Relaxed surfaces of MgCr2V2S8 (Imm2)

Miller indices refer to the conventional cell with roughly a = 7.0 Å, b = 7.1 Å, c = 9.9 Å. A slab's termination, or an adsorbate's site, needn't be the most stable one. Unless it was free, the lattice is the bulk crystal's, which may come from another functional.

A (001) slab (12 Cr, 6 Mg, 48 S and 12 V atoms), relaxed in r2SCAN with the first 26 atoms held:
78
Lattice="10.0443 0 0 0.2821 9.9968 0 0 0 26.9346" pbc="T T F"
S 6.48 1.408 12.144
S 8.727 3.59 12.144
S 1.599 6.407 12.144
S 3.846 8.589 12.144
S 1.215 1.177 12.224
S 3.948 3.821 12.224
S 6.378 6.176 12.224
S 9.111 8.82 12.224
V 8.936 1.127 12.499
V 6.272 3.871 12.499
V 4.055 6.126 12.499
V 1.391 8.869 12.499
Mg 5.022 0 13.377
Mg 0.141 4.998 13.377
Cr 1.303 1.232 14.617
Cr 3.86 3.767 14.617
Cr 6.466 6.23 14.617
Cr 9.023 8.765 14.617
S 8.875 1.211 14.7
S 6.333 3.787 14.7
S 3.994 6.209 14.7
S 1.451 8.786 14.7
S 3.676 1.386 14.791
S 1.487 3.612 14.791
S 8.839 6.385 14.791
S 6.65 8.611 14.791
S 1.527 1.475 7.141
S 3.637 3.524 7.141
S 6.69 6.473 7.141
S 8.8 8.522 7.141
S 6.138 1.088 7.385
S 9.069 3.91 7.385
S 1.257 6.086 7.385
S 4.188 8.909 7.385
V 3.792 1.256 7.821
V 1.371 3.743 7.821
V 8.955 6.254 7.821
V 6.534 8.741 7.821
Mg 0 0 8.31
Mg 5.163 4.998 8.31
Cr 6.336 1.26 9.767
Cr 8.871 3.739 9.767
Cr 1.455 6.258 9.767
Cr 3.99 8.737 9.767
S 8.72 1.354 9.886
S 6.487 3.644 9.886
S 3.839 6.353 9.886
S 1.606 8.643 9.886
S 3.864 1.188 9.977
S 1.299 3.811 9.977
S 9.027 6.186 9.977
S 6.462 8.809 9.977
S 6.226 1.169 16.999
S 1.421 1.378 17.03
S 3.742 3.621 17.03
S 8.981 3.829 16.999
S 1.345 6.167 16.999
S 6.584 6.376 17.03
S 8.905 8.619 17.03
S 4.1 8.828 16.999
V 3.84 1.179 17.326
V 1.323 3.819 17.326
V 9.003 6.177 17.326
V 6.486 8.818 17.326
Mg 0 0 18.434
Mg 5.163 4.998 18.434
Cr 6.369 1.272 19.238
Cr 8.838 3.727 19.238
Cr 1.488 6.27 19.238
Cr 3.957 8.725 19.238
S 3.915 1.141 19.547
S 1.249 3.857 19.547
S 9.078 6.139 19.547
S 6.412 8.856 19.547
S 8.65 1.452 19.748
S 6.558 3.546 19.748
S 3.769 6.451 19.748
S 1.677 8.545 19.748

A (110) slab (8 Cr, 4 Mg, 32 S and 8 V atoms, net moment 4 μB), relaxed in r2SCAN:
52
Lattice="6.9758 0 0 0.1929 6.9732 0 0 0 32.4558" pbc="T T F"
S 3.47 1.299 7.21
S 3.616 5.34 7.226
S 6.802 1.446 7.534
S 6.962 5.227 7.545
Cr 1.853 6.811 7.743
V 5.343 6.797 7.955
Mg 3.456 3.324 8.53
V 6.893 1.521 9.839
Cr 7.005 5.054 9.953
S 1.703 6.753 10.021
S 1.588 3.275 10.063
S 5.301 3.352 10.099
S 5.319 6.818 10.097
S 6.924 1.742 12.314
S 6.958 4.816 12.34
S 3.413 1.544 12.53
Cr 5.1 3.296 12.472
V 1.95 3.217 12.598
S 3.411 4.994 12.552
Mg 6.966 6.786 13.704
S 5.128 3.175 14.931
S 1.693 3.269 14.915
V 3.528 4.69 14.874
Cr 3.33 1.529 14.984
S 1.933 6.711 15.102
S 5.063 6.658 15.129
S 3.45 5.089 17.327
S 3.29 1.246 17.354
S 6.738 1.391 17.541
S 6.929 4.928 17.525
Cr 1.649 6.68 17.472
V 5.459 6.569 17.582
Mg 3.269 3.191 18.752
V 6.783 1.133 19.858
S 1.631 6.597 19.926
S 5.159 6.694 19.904
Cr 6.809 4.959 19.983
S 1.337 3.092 20.142
S 5.239 3.144 20.116
S 3.255 1.477 22.435
S 6.735 1.496 22.393
S 3.283 4.837 22.359
S 6.748 4.76 22.357
Cr 5 3.104 22.503
V 1.558 3.118 22.617
Mg 6.827 6.603 23.926
V 3.303 4.813 24.501
Cr 3.193 1.329 24.713
S 1.636 3.206 24.922
S 4.828 3.152 24.911
S 1.875 6.533 25.246
S 4.808 6.499 25.229
